Relaxed structures from a DFT study of these cases:
- interstitial S in Rh (Fm-3m)
- S on Rh's site in Rh (Fm-3m)

They can include metastable forms and reference structures, such as a clean host or a free molecule. Learned potentials proposed many of the starting structures, and made any amorphous part.

A periodic cell (216 Rh and 1 S atoms), relaxed in r2SCAN:
217
Lattice="0 11.4064 11.4064 11.4064 0 11.4064 11.4064 11.4064 0" pbc="T T T"
Rh 7.604 7.604 -0.001
S 1.901 1.901 1.901
Rh 5.736 3.841 1.901
Rh 3.841 5.736 1.901
Rh 11.367 9.472 1.901
Rh 9.472 11.367 1.901
Rh 5.736 1.901 3.841
Rh 3.834 3.834 3.834
Rh 1.901 5.736 3.841
Rh 5.715 5.715 3.808
Rh 9.506 5.702 3.803
Rh 7.604 7.604 3.803
Rh 5.702 9.506 3.803
Rh 9.494 9.494 3.808
Rh 13.307 9.472 3.841
Rh 11.374 11.374 3.834
Rh 9.472 13.307 3.841
Rh 13.307 13.307 4.035
Rh 3.841 1.901 5.736
Rh 1.901 3.841 5.736
Rh 5.715 3.808 5.715
Rh 9.506 3.803 5.702
Rh 3.808 5.715 5.715
Rh 7.606 5.705 5.705
Rh 11.406 5.702 5.702
Rh 5.705 7.606 5.705
Rh 9.503 7.602 5.705
Rh 3.803 9.506 5.702
Rh 7.602 9.503 5.705
Rh 11.4 9.494 5.715
Rh 5.702 11.406 5.702
Rh 9.494 11.4 5.715
Rh 13.307 11.367 5.736
Rh 11.367 13.307 5.736
Rh 7.604 -0.001 7.604
Rh 7.604 3.803 7.604
Rh 5.705 5.705 7.606
Rh 9.503 5.705 7.602
Rh -0.001 7.604 7.604
Rh 3.803 7.604 7.604
Rh 7.604 7.604 7.604
Rh 11.406 7.604 7.604
Rh 15.209 7.604 7.604
Rh 5.705 9.503 7.602
Rh 9.503 9.503 7.606
Rh 13.307 9.502 7.613
Rh 17.112 9.503 7.606
Rh 7.604 11.406 7.604
Rh 11.402 11.402 7.616
Rh 15.213 11.402 7.616
Rh 9.502 13.307 7.613
Rh 13.307 13.307 7.611
Rh 17.113 13.307 7.613
Rh 7.604 15.209 7.604
Rh 11.402 15.213 7.616
Rh 15.213 15.213 7.616
Rh 9.503 17.112 7.606
Rh 13.307 17.113 7.613
Rh 11.367 1.901 9.472
Rh 5.702 3.803 9.506
Rh 9.494 3.808 9.494
Rh 13.307 3.841 9.472
Rh 3.803 5.702 9.506
Rh 7.602 5.705 9.503
Rh 11.4 5.715 9.494
Rh 5.705 7.602 9.503
Rh 9.503 7.606 9.503
Rh 13.307 7.613 9.502
Rh 17.112 7.606 9.503
Rh 3.808 9.494 9.494
Rh 7.606 9.503 9.503
Rh 11.406 9.506 9.506
Rh 15.209 9.506 9.506
Rh 19.009 9.503 9.503
Rh 1.901 11.367 9.472
Rh 5.715 11.4 9.494
Rh 9.506 11.406 9.506
Rh 13.307 11.407 9.509
Rh 17.109 11.406 9.506
Rh 3.841 13.307 9.472
Rh 7.613 13.307 9.502
Rh 11.407 13.307 9.509
Rh 15.208 13.307 9.509
Rh 19.002 13.307 9.502
Rh 9.506 15.209 9.506
Rh 13.307 15.208 9.509
Rh 7.606 17.112 9.503
Rh 11.406 17.109 9.506
Rh 9.503 19.009 9.503
Rh 13.307 19.002 9.502
Rh 9.472 1.901 11.367
Rh 11.374 3.834 11.374
Rh 5.702 5.702 11.406
Rh 9.494 5.715 11.4
Rh 13.307 5.736 11.367
Rh 7.604 7.604 11.406
Rh 11.402 7.616 11.402
Rh 15.213 7.616 11.402
Rh 1.901 9.472 11.367
Rh 5.715 9.494 11.4
Rh 9.506 9.506 11.406
Rh 13.307 9.509 11.407
Rh 17.109 9.506 11.406
Rh 3.834 11.374 11.374
Rh 7.616 11.402 11.402
Rh 11.407 11.407 11.407
Rh 15.208 11.407 11.407
Rh 18.999 11.402 11.402
Rh 5.736 13.307 11.367
Rh 9.509 13.307 11.407
Rh 13.307 13.307 11.408
Rh 17.106 13.307 11.407
Rh 7.616 15.213 11.402
Rh 11.407 15.208 11.407
Rh 15.208 15.208 11.407
Rh 18.999 15.213 11.402
Rh 9.506 17.109 11.406
Rh 13.307 17.106 11.407
Rh 11.402 18.999 11.402
Rh 15.213 18.999 11.402
Rh 9.472 3.841 13.307
Rh 13.307 4.035 13.307
Rh 11.367 5.736 13.307
Rh 9.502 7.613 13.307
Rh 13.307 7.611 13.307
Rh 17.113 7.613 13.307
Rh 3.841 9.472 13.307
Rh 7.613 9.502 13.307
Rh 11.407 9.509 13.307
Rh 15.208 9.509 13.307
Rh 19.002 9.502 13.307
Rh 5.736 11.367 13.307
Rh 9.509 11.407 13.307
Rh 13.307 11.408 13.307
Rh 17.106 11.407 13.307
Rh 4.035 13.307 13.307
Rh 7.611 13.307 13.307
Rh 11.408 13.307 13.307
Rh 15.207 13.307 13.307
Rh 19.003 13.307 13.307
Rh 22.58 13.307 13.307
Rh 9.509 15.208 13.307
Rh 13.307 15.207 13.307
Rh 17.106 15.208 13.307
Rh 7.613 17.113 13.307
Rh 11.407 17.106 13.307
Rh 15.208 17.106 13.307
Rh 19.002 17.113 13.307
Rh 9.502 19.002 13.307
Rh 13.307 19.003 13.307
Rh 17.113 19.002 13.307
Rh 13.307 22.58 13.307
Rh 7.604 7.604 15.209
Rh 11.402 7.616 15.213
Rh 15.213 7.616 15.213
Rh 9.506 9.506 15.209
Rh 13.307 9.509 15.208
Rh 7.616 11.402 15.213
Rh 11.407 11.407 15.208
Rh 15.208 11.407 15.208
Rh 18.999 11.402 15.213
Rh 9.509 13.307 15.208
Rh 13.307 13.307 15.207
Rh 17.106 13.307 15.208
Rh 7.616 15.213 15.213
Rh 11.407 15.208 15.208
Rh 15.208 15.208 15.208
Rh 18.999 15.213 15.213
Rh 22.781 15.241 15.241
Rh 13.307 17.106 15.208
Rh 17.109 17.109 15.209
Rh 20.9 17.121 15.215
Rh 11.402 18.999 15.213
Rh 15.213 18.999 15.213
Rh 17.121 20.9 15.215
Rh 15.241 22.781 15.241
Rh 9.503 7.606 17.112
Rh 13.307 7.613 17.113
Rh 7.606 9.503 17.112
Rh 11.406 9.506 17.109
Rh 9.506 11.406 17.109
Rh 13.307 11.407 17.106
Rh 7.613 13.307 17.113
Rh 11.407 13.307 17.106
Rh 15.208 13.307 17.106
Rh 19.002 13.307 17.113
Rh 13.307 15.208 17.106
Rh 17.109 15.209 17.109
Rh 20.9 15.215 17.121
Rh 15.209 17.109 17.109
Rh 19.009 17.112 17.112
Rh 22.807 17.121 17.121
Rh 13.307 19.002 17.113
Rh 17.112 19.009 17.112
Rh 15.215 20.9 17.121
Rh 17.121 22.807 17.121
Rh 9.503 9.503 19.009
Rh 13.307 9.502 19.002
Rh 11.402 11.402 18.999
Rh 15.213 11.402 18.999
Rh 9.502 13.307 19.002
Rh 13.307 13.307 19.003
Rh 17.113 13.307 19.002
Rh 11.402 15.213 18.999
Rh 15.213 15.213 18.999
Rh 13.307 17.113 19.002
Rh 17.112 17.112 19.009
Rh 19.011 19.011 19.011
Rh 17.121 15.215 20.9
Rh 15.215 17.121 20.9
Rh 22.807 20.9 20.9
Rh 20.9 22.807 20.9
Rh 13.307 13.307 22.58
Rh 15.241 15.241 22.781
Rh 17.121 17.121 22.807
Rh 20.9 20.9 22.807
Rh 22.781 22.781 22.781

A periodic cell (215 Rh and 1 S atoms), relaxed in r2SCAN:
216
Lattice="0 11.4064 11.4064 11.4064 0 11.4064 11.4064 11.4064 0" pbc="T T T"
Rh 5.716 5.716 0
Rh 3.802 1.904 1.9
Rh 1.91 3.816 1.91
Rh 5.704 3.801 1.901
Rh 3.804 5.705 1.902
Rh 7.605 5.699 1.904
Rh 5.702 7.604 1.905
Rh 9.503 7.601 1.903
Rh 7.604 9.501 1.904
Rh 9.499 11.374 1.908
Rh 11.406 13.314 1.925
Rh 3.809 0 3.809
Rh 1.9 1.904 3.802
Rh 5.703 1.901 3.8
Rh 3.803 3.801 3.803
Rh 7.604 3.8 3.803
Rh 1.902 5.705 3.804
Rh 5.703 5.702 3.803
Rh 9.502 5.699 3.802
Rh 3.803 7.604 3.803
Rh 7.604 7.603 3.802
Rh 5.702 9.504 3.803
Rh 9.502 9.501 3.802
Rh 7.598 11.406 3.809
Rh 11.406 11.389 3.795
Rh 5.703 0.002 5.703
Rh 3.8 1.901 5.703
Rh 7.606 1.901 5.703
Rh 1.901 3.801 5.704
Rh 5.703 3.801 5.703
Rh 9.506 3.801 5.703
Rh 0 5.716 5.716
Rh 3.803 5.702 5.703
Rh 7.603 5.702 5.703
Rh 11.406 5.716 5.691
Rh 1.905 7.604 5.702
Rh 5.703 7.602 5.703
Rh 9.501 7.604 5.704
Rh 3.803 9.504 5.702
Rh 7.603 9.504 5.705
Rh 11.406 9.504 5.702
Rh 15.21 9.504 5.705
Rh 9.505 11.406 5.701
Rh 13.308 11.406 5.701
Rh 7.606 13.308 5.703
Rh 11.406 13.306 5.699
Rh 9.506 15.207 5.704
Rh 7.598 0 7.598
Rh 5.703 1.901 7.606
Rh 9.506 1.904 7.605
Rh 3.803 3.8 7.604
Rh 7.603 3.801 7.603
Rh 11.406 3.82 7.59
Rh 1.904 5.699 7.605
Rh 5.703 5.702 7.603
Rh 9.505 5.705 7.603
Rh 13.308 5.705 7.603
Rh 3.802 7.603 7.604
Rh 7.603 7.604 7.603
Rh 11.406 7.607 7.604
Rh 15.209 7.604 7.603
Rh 1.904 9.501 7.604
Rh 5.705 9.504 7.603
Rh 9.505 9.506 7.604
Rh 13.308 9.506 7.604
Rh 17.108 9.504 7.603
Rh 3.809 11.406 7.598
Rh 7.605 11.408 7.605
Rh 11.406 11.407 7.603
Rh 15.207 11.408 7.605
Rh 5.703 13.308 7.606
Rh 9.506 13.307 7.604
Rh 13.307 13.307 7.604
Rh 7.604 15.207 7.604
Rh 11.406 15.206 7.605
Rh 9.502 17.106 7.605
Rh 11.406 19.002 7.598
Rh 7.605 1.904 9.506
Rh 5.703 3.801 9.506
Rh 9.496 3.816 9.496
Rh 3.802 5.699 9.502
Rh 7.603 5.705 9.505
Rh 11.406 5.705 9.504
Rh 15.21 5.705 9.505
Rh 1.903 7.601 9.503
Rh 5.704 7.604 9.501
Rh 9.505 7.607 9.505
Rh 13.308 7.607 9.505
Rh 3.802 9.501 9.502
Rh 7.604 9.506 9.505
Rh 11.406 9.506 9.505
Rh 15.209 9.506 9.505
Rh 1.908 11.374 9.499
Rh 5.701 11.406 9.505
Rh 9.505 11.406 9.505
Rh 13.308 11.406 9.505
Rh 17.111 11.406 9.505
Rh 7.604 13.307 9.506
Rh 11.406 13.307 9.505
Rh 15.209 13.307 9.506
Rh 5.704 15.207 9.506
Rh 9.505 15.207 9.505
Rh 13.307 15.207 9.505
Rh 7.605 17.106 9.502
Rh 11.406 17.107 9.505
Rh 9.503 19.008 9.503
Rh 11.406 20.893 9.506
S 11.406 0.582 11.406
Rh 7.59 3.82 11.406
Rh 11.406 3.83 11.406
Rh 15.223 3.82 11.406
Rh 5.691 5.716 11.406
Rh 9.504 5.705 11.406
Rh 13.309 5.705 11.406
Rh 7.604 7.607 11.406
Rh 11.406 7.607 11.406
Rh 15.208 7.607 11.406
Rh 5.702 9.504 11.406
Rh 9.505 9.506 11.406
Rh 13.308 9.506 11.406
Rh 17.11 9.504 11.406
Rh 3.795 11.389 11.406
Rh 7.603 11.407 11.406
Rh 11.406 11.406 11.406
Rh 15.209 11.407 11.406
Rh 19.018 11.389 11.406
Rh 1.925 13.314 11.406
Rh 5.699 13.306 11.406
Rh 9.505 13.307 11.406
Rh 13.308 13.307 11.406
Rh 17.114 13.306 11.406
Rh 20.888 13.314 11.406
Rh 7.605 15.206 11.406
Rh 11.406 15.207 11.406
Rh 15.208 15.206 11.406
Rh 9.505 17.107 11.406
Rh 13.308 17.107 11.406
Rh 7.598 19.002 11.406
Rh 11.406 19.018 11.406
Rh 15.215 19.002 11.406
Rh 9.506 20.893 11.406
Rh 13.307 20.893 11.406
Rh 7.603 5.705 13.308
Rh 11.406 5.705 13.309
Rh 9.505 7.607 13.308
Rh 13.308 7.607 13.308
Rh 7.604 9.506 13.308
Rh 11.406 9.506 13.308
Rh 15.209 9.506 13.308
Rh 5.701 11.406 13.308
Rh 9.505 11.406 13.308
Rh 13.308 11.406 13.308
Rh 17.111 11.406 13.308
Rh 7.604 13.307 13.307
Rh 11.406 13.307 13.308
Rh 15.209 13.307 13.307
Rh 19.011 13.31 13.307
Rh 9.505 15.207 13.307
Rh 13.307 15.207 13.307
Rh 17.109 15.207 13.307
Rh 20.903 15.222 13.317
Rh 11.406 17.107 13.308
Rh 15.208 17.106 13.311
Rh 13.31 19.008 13.31
Rh 17.111 19.011 13.312
Rh 11.406 20.893 13.307
Rh 15.209 20.908 13.31
Rh 13.314 22.781 13.314
Rh 11.406 3.82 15.223
Rh 9.505 5.705 15.21
Rh 7.603 7.604 15.209
Rh 11.406 7.607 15.208
Rh 5.705 9.504 15.21
Rh 9.505 9.506 15.209
Rh 13.308 9.506 15.209
Rh 7.605 11.408 15.207
Rh 11.406 11.407 15.209
Rh 15.207 11.408 15.207
Rh 9.506 13.307 15.209
Rh 13.307 13.307 15.209
Rh 17.11 13.308 15.207
Rh 20.913 13.31 15.208
Rh 11.406 15.206 15.208
Rh 15.209 15.207 15.209
Rh 19.01 15.208 15.21
Rh 13.311 17.106 15.208
Rh 17.11 17.108 15.209
Rh 11.406 19.002 15.215
Rh 15.208 19.01 15.208
Rh 13.31 20.908 15.209
Rh 7.603 9.504 17.108
Rh 11.406 9.504 17.11
Rh 9.505 11.406 17.111
Rh 13.308 11.406 17.111
Rh 17.11 11.409 17.11
Rh 11.406 13.306 17.114
Rh 15.207 13.308 17.11
Rh 13.307 15.207 17.109
Rh 17.11 15.208 17.11
Rh 15.209 17.108 17.11
Rh 19.01 17.108 17.11
Rh 13.312 19.011 17.111
Rh 17.11 19.009 17.11
Rh 20.908 19.011 17.108
Rh 11.406 11.389 19.018
Rh 13.307 13.31 19.011
Rh 15.21 15.208 19.01
Rh 17.11 17.108 19.01
Rh 19.011 19.01 19.011
Rh 20.909 20.908 19.011
Rh 11.406 13.314 20.888
Rh 15.208 13.31 20.913
Rh 13.317 15.222 20.903
Rh 17.108 19.011 20.908
Rh 19.011 20.908 20.909
Rh 20.905 22.781 20.905
